Relaxed structures from a DFT study of the step SiH4(g) → SiH3* + H* (at an adatom and the nearest rest atom (bare Si and bare Si)) on clean Si(111)-2×2 with adatoms

They can include metastable forms, forms that only their symmetry keeps from distorting, and reference structures, such as a clean host or a free molecule. Many lattices were held, and may come from another functional. Learned potentials proposed many of the starting structures, and made any amorphous part.

A slab (16 H and 100 Si atoms), relaxed in r2SCAN+rVV10 with the first 36 atoms held:
116
Lattice="13.3149 0 0 6.6575 11.5311 0 0 0 25" pbc="T T F"
H 0 0 4.75
H 6.657 0 4.75
H 3.329 1.922 4.75
H 9.986 1.922 4.75
H 6.658 3.844 4.75
H 13.315 3.844 4.75
H 3.329 5.766 4.75
H 9.986 5.766 4.75
H 6.657 7.687 4.75
H 13.315 7.687 4.75
H 9.986 9.609 4.75
H 16.644 9.609 4.75
Si 0 0 6.24
Si 6.657 0 6.24
Si 3.329 1.922 6.24
Si 9.986 1.922 6.24
Si 6.658 3.844 6.24
Si 13.315 3.844 6.24
Si 3.329 5.766 6.24
Si 9.986 5.766 6.24
Si 6.657 7.687 6.24
Si 13.315 7.687 6.24
Si 9.986 9.609 6.24
Si 16.644 9.609 6.24
Si 2.219 0 7.025
Si 8.877 0 7.025
Si 5.548 1.922 7.025
Si 12.205 1.922 7.025
Si 2.219 3.844 7.025
Si 8.877 3.844 7.025
Si 5.548 5.766 7.025
Si 12.205 5.766 7.025
Si 8.877 7.687 7.025
Si 15.534 7.687 7.025
Si 5.548 9.609 7.025
Si 12.205 9.609 7.025
Si 5.543 1.922 9.333
Si 12.208 5.77 9.334
Si 5.55 9.605 9.334
Si 2.213 0.005 9.388
Si 12.208 1.922 9.385
Si 8.876 3.85 9.385
Si 15.528 3.838 9.388
Si 5.555 5.768 9.388
Si 8.874 7.684 9.389
Si 15.531 7.691 9.389
Si 12.213 9.607 9.388
Si 15.534 11.525 9.385
Si 4.45 0.019 10.14
Si 7.734 1.922 10.127
Si 4.45 3.825 10.139
Si 11.115 3.875 10.137
Si 4.45 7.709 10.15
Si 11.108 7.666 10.15
Si 17.772 11.499 10.137
Si 14.42 1.922 10.204
Si 7.769 5.766 10.204
Si 14.399 5.765 10.151
Si 7.742 9.609 10.151
Si 14.427 9.609 10.204
Si 4.48 0.056 12.495
Si 7.71 1.923 12.466
Si 4.48 3.788 12.494
Si 11.131 3.906 12.479
Si 14.343 5.757 12.508
Si 11.13 7.613 12.507
Si 17.787 7.762 12.507
Si 7.685 9.618 12.509
Si 17.788 11.468 12.478
Si 14.404 1.922 12.578
Si 7.776 5.777 12.578
Si 14.434 9.599 12.578
Si 9.994 1.921 12.901
Si 16.641 5.77 12.929
Si 9.983 9.604 12.929
Si 13.307 0.011 13.422
Si 3.311 1.922 13.359
Si 13.307 3.833 13.422
Si 6.676 3.851 13.372
Si 9.98 5.754 13.419
Si 6.659 7.682 13.408
Si 13.317 7.693 13.408
Si 16.638 9.621 13.42
Si 13.335 11.524 13.372
Si 9.987 1.924 15.133
Si 16.629 5.779 15.206
Si 9.97 9.603 15.206
Si 6.686 0.024 15.768
Si 3.342 1.923 15.752
Si 6.683 3.822 15.768
Si 13.2 3.938 15.829
Si 10.12 5.736 15.825
Si 13.239 7.554 15.814
Si 6.584 7.823 15.815
Si 16.777 9.642 15.827
Si 19.855 11.438 15.83
Si 15.55 3.966 16.336
Si 5.426 5.783 16.334
Si 15.587 7.614 16.323
Si 8.931 7.764 16.322
Si 12.083 9.594 16.333
Si 8.89 11.412 16.337
Si 9.01 0.18 16.392
Si 11.989 1.923 16.392
Si 9.009 3.667 16.39
Si 5.549 1.922 16.519
Si 12.199 5.762 16.923
Si 18.856 9.612 16.924
Si 16.633 5.776 17.614
Si 9.978 9.599 17.614
Si 9.986 1.926 17.809
Si 5.57 1.92 18.862
H 9.965 1.927 19.306
H 5.715 0.53 19.371
H 4.305 2.494 19.394
H 6.712 2.732 19.357

A slab (16 H and 100 Si atoms), relaxed in rev-vdW-DF2 with the first 36 atoms held:
116
Lattice="13.3149 0 0 6.6575 11.5311 0 0 0 25" pbc="T T F"
H 0 0 4.75
H 6.657 0 4.75
H 3.329 1.922 4.75
H 9.986 1.922 4.75
H 6.658 3.844 4.75
H 13.315 3.844 4.75
H 3.329 5.766 4.75
H 9.986 5.766 4.75
H 6.657 7.687 4.75
H 13.315 7.687 4.75
H 9.986 9.609 4.75
H 16.644 9.609 4.75
Si 0 0 6.24
Si 6.657 0 6.24
Si 3.329 1.922 6.24
Si 9.986 1.922 6.24
Si 6.658 3.844 6.24
Si 13.315 3.844 6.24
Si 3.329 5.766 6.24
Si 9.986 5.766 6.24
Si 6.657 7.687 6.24
Si 13.315 7.687 6.24
Si 9.986 9.609 6.24
Si 16.644 9.609 6.24
Si 2.219 0 7.025
Si 8.877 0 7.025
Si 5.548 1.922 7.025
Si 12.205 1.922 7.025
Si 2.219 3.844 7.025
Si 8.877 3.844 7.025
Si 5.548 5.766 7.025
Si 12.205 5.766 7.025
Si 8.877 7.687 7.025
Si 15.534 7.687 7.025
Si 5.548 9.609 7.025
Si 12.205 9.609 7.025
Si 5.543 1.922 9.34
Si 12.208 5.771 9.341
Si 5.551 9.604 9.341
Si 2.213 0.006 9.399
Si 12.207 1.922 9.395
Si 15.527 3.838 9.399
Si 8.877 3.85 9.394
Si 5.556 5.769 9.398
Si 8.874 7.685 9.399
Si 15.532 7.691 9.399
Si 12.213 9.606 9.398
Si 15.534 11.525 9.395
Si 7.733 1.922 10.144
Si 4.451 0.019 10.159
Si 14.418 1.922 10.225
Si 4.45 3.824 10.158
Si 11.116 3.877 10.155
Si 7.77 5.767 10.225
Si 14.399 5.765 10.17
Si 4.451 7.71 10.169
Si 11.108 7.665 10.169
Si 7.741 9.61 10.17
Si 14.428 9.608 10.225
Si 17.773 11.498 10.155
Si 4.482 0.06 12.523
Si 7.705 1.923 12.49
Si 4.483 3.785 12.521
Si 11.133 3.911 12.504
Si 14.336 5.757 12.537
Si 11.132 7.608 12.536
Si 17.789 7.768 12.536
Si 7.678 9.62 12.538
Si 17.791 11.464 12.504
Si 14.4 1.923 12.61
Si 7.777 5.779 12.609
Si 14.436 9.598 12.609
Si 9.994 1.922 12.919
Si 16.64 5.772 12.949
Si 9.982 9.603 12.95
Si 3.309 1.923 13.396
Si 6.678 3.853 13.411
Si 13.337 11.524 13.412
Si 13.305 0.011 13.467
Si 13.304 3.834 13.466
Si 9.981 5.753 13.464
Si 6.659 7.683 13.452
Si 13.317 7.694 13.451
Si 16.639 9.623 13.465
Si 9.987 1.925 15.162
Si 16.628 5.782 15.243
Si 9.968 9.602 15.244
Si 6.69 0.022 15.815
Si 3.339 1.924 15.794
Si 6.686 3.825 15.813
Si 13.191 3.947 15.882
Si 10.13 5.735 15.878
Si 13.233 7.544 15.864
Si 6.578 7.834 15.866
Si 16.788 9.645 15.88
Si 19.846 11.431 15.883
Si 9.015 0.182 16.444
Si 11.987 1.924 16.442
Si 9.012 3.666 16.44
Si 15.545 3.968 16.382
Si 5.427 5.787 16.382
Si 15.584 7.62 16.367
Si 8.928 7.76 16.369
Si 12.084 9.592 16.38
Si 8.884 11.412 16.385
Si 5.548 1.923 16.568
Si 12.198 5.764 17.025
Si 18.856 9.613 17.026
Si 16.631 5.779 17.694
Si 9.977 9.598 17.694
Si 9.987 1.927 17.887
Si 5.56 1.921 18.92
H 5.68 0.519 19.433
H 9.964 1.928 19.397
H 4.294 2.523 19.448
H 6.724 2.721 19.423

A slab (16 H and 100 Si atoms), relaxed in PBEsol with the first 36 atoms held:
116
Lattice="13.3149 0 0 6.6575 11.5311 0 0 0 25" pbc="T T F"
H 0 0 4.75
H 6.657 0 4.75
H 3.329 1.922 4.75
H 9.986 1.922 4.75
H 6.658 3.844 4.75
H 13.315 3.844 4.75
H 3.329 5.766 4.75
H 9.986 5.766 4.75
H 6.657 7.687 4.75
H 13.315 7.687 4.75
H 9.986 9.609 4.75
H 16.644 9.609 4.75
Si 0 0 6.24
Si 6.657 0 6.24
Si 3.329 1.922 6.24
Si 9.986 1.922 6.24
Si 6.658 3.844 6.24
Si 13.315 3.844 6.24
Si 3.329 5.766 6.24
Si 9.986 5.766 6.24
Si 6.657 7.687 6.24
Si 13.315 7.687 6.24
Si 9.986 9.609 6.24
Si 16.644 9.609 6.24
Si 2.219 0 7.025
Si 8.877 0 7.025
Si 5.548 1.922 7.025
Si 12.205 1.922 7.025
Si 2.219 3.844 7.025
Si 8.877 3.844 7.025
Si 5.548 5.766 7.025
Si 12.205 5.766 7.025
Si 8.877 7.687 7.025
Si 15.534 7.687 7.025
Si 5.548 9.609 7.025
Si 12.205 9.609 7.025
Si 5.542 1.922 9.33
Si 12.208 5.771 9.332
Si 5.551 9.604 9.332
Si 2.213 0.006 9.389
Si 12.207 1.922 9.386
Si 15.527 3.838 9.389
Si 8.876 3.85 9.385
Si 5.555 5.769 9.388
Si 8.873 7.684 9.39
Si 15.531 7.692 9.389
Si 12.213 9.606 9.388
Si 15.534 11.525 9.386
Si 4.45 0.019 10.14
Si 7.732 1.922 10.126
Si 4.45 3.824 10.139
Si 11.116 3.877 10.136
Si 17.773 11.497 10.136
Si 14.419 1.922 10.206
Si 7.769 5.766 10.206
Si 14.398 5.766 10.151
Si 11.107 7.665 10.15
Si 17.765 7.71 10.15
Si 7.741 9.61 10.152
Si 14.426 9.609 10.207
Si 4.483 0.062 12.496
Si 7.702 1.923 12.465
Si 4.483 3.781 12.495
Si 11.135 3.914 12.478
Si 14.333 5.757 12.51
Si 11.133 7.604 12.508
Si 17.789 7.77 12.509
Si 7.675 9.619 12.511
Si 17.793 11.459 12.478
Si 14.4 1.923 12.58
Si 7.775 5.778 12.581
Si 14.433 9.599 12.582
Si 9.995 1.921 12.859
Si 16.64 5.77 12.89
Si 9.982 9.602 12.892
Si 13.306 0.013 13.433
Si 3.306 1.921 13.364
Si 13.306 3.832 13.433
Si 6.677 3.853 13.38
Si 9.977 5.753 13.429
Si 6.659 7.681 13.418
Si 13.317 7.695 13.418
Si 16.634 9.622 13.431
Si 13.335 11.523 13.381
Si 9.986 1.925 15.098
Si 16.621 5.786 15.175
Si 9.964 9.603 15.176
Si 6.688 0.022 15.774
Si 3.334 1.925 15.753
Si 6.684 3.827 15.772
Si 13.189 3.946 15.833
Si 10.128 5.736 15.828
Si 13.232 7.545 15.817
Si 6.577 7.834 15.817
Si 16.786 9.644 15.83
Si 19.843 11.433 15.833
Si 15.543 3.975 16.317
Si 5.418 5.79 16.314
Si 15.585 7.617 16.305
Si 8.929 7.764 16.305
Si 12.076 9.591 16.316
Si 8.882 11.406 16.32
Si 9.017 0.185 16.378
Si 11.981 1.924 16.378
Si 9.014 3.664 16.375
Si 5.545 1.924 16.52
Si 12.196 5.763 16.956
Si 18.854 9.614 16.957
Si 16.63 5.779 17.605
Si 9.973 9.598 17.607
Si 9.985 1.927 17.802
Si 5.553 1.923 18.86
H 9.963 1.928 19.315
H 5.247 0.547 19.376
H 6.904 2.343 19.364
H 4.52 2.879 19.382
